Relaxed structures: AgCd2AlSe4

In AgCd2AlSe4, every Ag atom was replaced by Li or Au. Each began in the structure of AgCd2AlSe4, and the atoms and the lattice relaxed within its symmetry.

AgCd2AlSe4 (I-42m), relaxed in LDA (VASP):
{"group": "I-42m", "cell": {"a": 5.932, "c": 11.514}, "sites": [["Ag", "2a", 0, 0, 0], ["Al", "2b", 0, 0, 0.5], ["Cd", "4d", 0, 0.5, 0.25], ["Se", "8i", 0.2361, 0.2361, 0.6162]]}

AgCd2AlSe4 (I-42m), relaxed in N12 (VASP):
{"group": "I-42m", "cell": {"a": 6.034, "c": 11.556}, "sites": [["Ag", "2a", 0, 0, 0], ["Al", "2b", 0, 0, 0.5], ["Cd", "4d", 0, 0.5, 0.25], ["Se", "8i", 0.2314, 0.2314, 0.6159]]}

AgCd2AlSe4 (I-42m), relaxed in r2SCAN+D3(BJ) (GPAW):
{"group": "I-42m", "cell": {"a": 6.047, "c": 11.492}, "sites": [["Ag", "2a", 0, 0, 0], ["Al", "2b", 0, 0, 0.5], ["Cd", "4d", 0, 0.5, 0.25], ["Se", "8i", 0.2314, 0.2314, 0.6166]]}

AgCd2AlSe4 (I-42m), relaxed in MN15 (VASP):
{"group": "I-42m", "cell": {"a": 6.076, "c": 11.416}, "sites": [["Ag", "2a", 0, 0, 0], ["Al", "2b", 0, 0, 0.5], ["Cd", "4d", 0, 0.5, 0.25], ["Se", "8i", 0.2298, 0.2298, 0.6168]]}

LiCd2AlSe4 (I-42m), relaxed in PBEsol (our DFT code):
{"group": "I-42m", "cell": {"a": 5.981, "c": 11.371}, "sites": [["Al", "2b", 0, 0, 0.5], ["Cd", "4d", 0, 0.5, 0.25], ["Li", "2a", 0, 0, 0], ["Se", "8i", 0.2395, 0.2395, 0.613]]}

LiCd2AlSe4 (I-42m), relaxed in r2SCAN (our DFT code):
{"group": "I-42m", "cell": {"a": 6.018, "c": 11.468}, "sites": [["Al", "2b", 0, 0, 0.5], ["Cd", "4d", 0, 0.5, 0.25], ["Li", "2a", 0, 0, 0], ["Se", "8i", 0.2373, 0.2373, 0.6127]]}

LiCd2AlSe4 (I-42m), relaxed in N12 (VASP):
{"group": "I-42m", "cell": {"a": 5.994, "c": 11.387}, "sites": [["Al", "2b", 0, 0, 0.5], ["Cd", "4d", 0, 0.5, 0.25], ["Li", "2a", 0, 0, 0], ["Se", "8i", 0.237, 0.237, 0.6123]]}

LiCd2AlSe4 (I-42m), relaxed in r2SCAN+D3(BJ) (GPAW):
{"group": "I-42m", "cell": {"a": 5.985, "c": 11.395}, "sites": [["Al", "2b", 0, 0, 0.5], ["Cd", "4d", 0, 0.5, 0.25], ["Li", "2a", 0, 0, 0], ["Se", "8i", 0.2384, 0.2384, 0.6126]]}

LiCd2AlSe4 (I-42m), relaxed in MN15 (VASP):
{"group": "I-42m", "cell": {"a": 6.03, "c": 11.302}, "sites": [["Al", "2b", 0, 0, 0.5], ["Cd", "4d", 0, 0.5, 0.25], ["Li", "2a", 0, 0, 0], ["Se", "8i", 0.2362, 0.2362, 0.613]]}

AuCd2AlSe4 (I-42m), relaxed in PBEsol (our DFT code):
{"group": "I-42m", "cell": {"a": 5.952, "c": 11.697}, "sites": [["Al", "2b", 0, 0, 0.5], ["Au", "2a", 0, 0, 0], ["Cd", "4d", 0, 0.5, 0.25], ["Se", "8i", 0.2367, 0.2367, 0.6157]]}

AuCd2AlSe4 (I-42m), relaxed in r2SCAN (our DFT code):
{"group": "I-42m", "cell": {"a": 6.015, "c": 11.7}, "sites": [["Al", "2b", 0, 0, 0.5], ["Au", "2a", 0, 0, 0], ["Cd", "4d", 0, 0.5, 0.25], ["Se", "8i", 0.2334, 0.2334, 0.6156]]}

AuCd2AlSe4 (I-42m), relaxed in LDA (VASP):
{"group": "I-42m", "cell": {"a": 5.898, "c": 11.619}, "sites": [["Al", "2b", 0, 0, 0.5], ["Au", "2a", 0, 0, 0], ["Cd", "4d", 0, 0.5, 0.25], ["Se", "8i", 0.2373, 0.2373, 0.6159]]}

AuCd2AlSe4 (I-42m), relaxed in N12 (VASP):
{"group": "I-42m", "cell": {"a": 5.988, "c": 11.657}, "sites": [["Al", "2b", 0, 0, 0.5], ["Au", "2a", 0, 0, 0], ["Cd", "4d", 0, 0.5, 0.25], ["Se", "8i", 0.2335, 0.2335, 0.6152]]}

AuCd2AlSe4 (I-42m), relaxed in r2SCAN+D3(BJ) (GPAW):
{"group": "I-42m", "cell": {"a": 5.993, "c": 11.625}, "sites": [["Al", "2b", 0, 0, 0.5], ["Au", "2a", 0, 0, 0], ["Cd", "4d", 0, 0.5, 0.25], ["Se", "8i", 0.2331, 0.2331, 0.6161]]}

AuCd2AlSe4 (I-42m), relaxed in MN15 (VASP):
{"group": "I-42m", "cell": {"a": 6.0, "c": 11.612}, "sites": [["Al", "2b", 0, 0, 0.5], ["Au", "2a", 0, 0, 0], ["Cd", "4d", 0, 0.5, 0.25], ["Se", "8i", 0.2319, 0.2319, 0.6162]]}

AuCd2AlSe4 (I-42m), held on the lattice of AgCd2AlSe4, relaxed in HSE06 (our DFT code):
{"group": "I-42m", "cell": {"a": 6.086, "c": 11.607}, "sites": [["Al", "2b", 0, 0, 0.5], ["Au", "2a", 0, 0, 0], ["Cd", "4d", 0, 0.5, 0.25], ["Se", "8i", 0.2328, 0.2328, 0.6156]]}

AuCd2AlSe4 (I-42m), held on the lattice of AgCd2AlSe4, relaxed in PBEsol (our DFT code):
{"group": "I-42m", "cell": {"a": 5.997, "c": 11.585}, "sites": [["Al", "2b", 0, 0, 0.5], ["Au", "2a", 0, 0, 0], ["Cd", "4d", 0, 0.5, 0.25], ["Se", "8i", 0.2366, 0.2366, 0.6156]]}

AuCd2AlSe4 (I-42m), held on the lattice of AgCd2AlSe4, relaxed in r2SCAN (our DFT code):
{"group": "I-42m", "cell": {"a": 6.075, "c": 11.57}, "sites": [["Al", "2b", 0, 0, 0.5], ["Au", "2a", 0, 0, 0], ["Cd", "4d", 0, 0.5, 0.25], ["Se", "8i", 0.2331, 0.2331, 0.6155]]}

AuCd2AlSe4 (I-42m), held on the lattice of AgCd2AlSe4, relaxed in N12 (VASP):
{"group": "I-42m", "cell": {"a": 6.034, "c": 11.556}, "sites": [["Al", "2b", 0, 0, 0.5], ["Au", "2a", 0, 0, 0], ["Cd", "4d", 0, 0.5, 0.25], ["Se", "8i", 0.2333, 0.2333, 0.6151]]}

AuCd2AlSe4 (I-42m), held on the lattice of AgCd2AlSe4, relaxed in r2SCAN+D3(BJ) (GPAW):
{"group": "I-42m", "cell": {"a": 6.047, "c": 11.493}, "sites": [["Al", "2b", 0, 0, 0.5], ["Au", "2a", 0, 0, 0], ["Cd", "4d", 0, 0.5, 0.25], ["Se", "8i", 0.2329, 0.2329, 0.6161]]}

AuCd2AlSe4 (I-42m), held on the lattice of AgCd2AlSe4, relaxed in MN15 (VASP):
{"group": "I-42m", "cell": {"a": 6.073, "c": 11.429}, "sites": [["Al", "2b", 0, 0, 0.5], ["Au", "2a", 0, 0, 0], ["Cd", "4d", 0, 0.5, 0.25], ["Se", "8i", 0.2315, 0.2315, 0.6161]]}
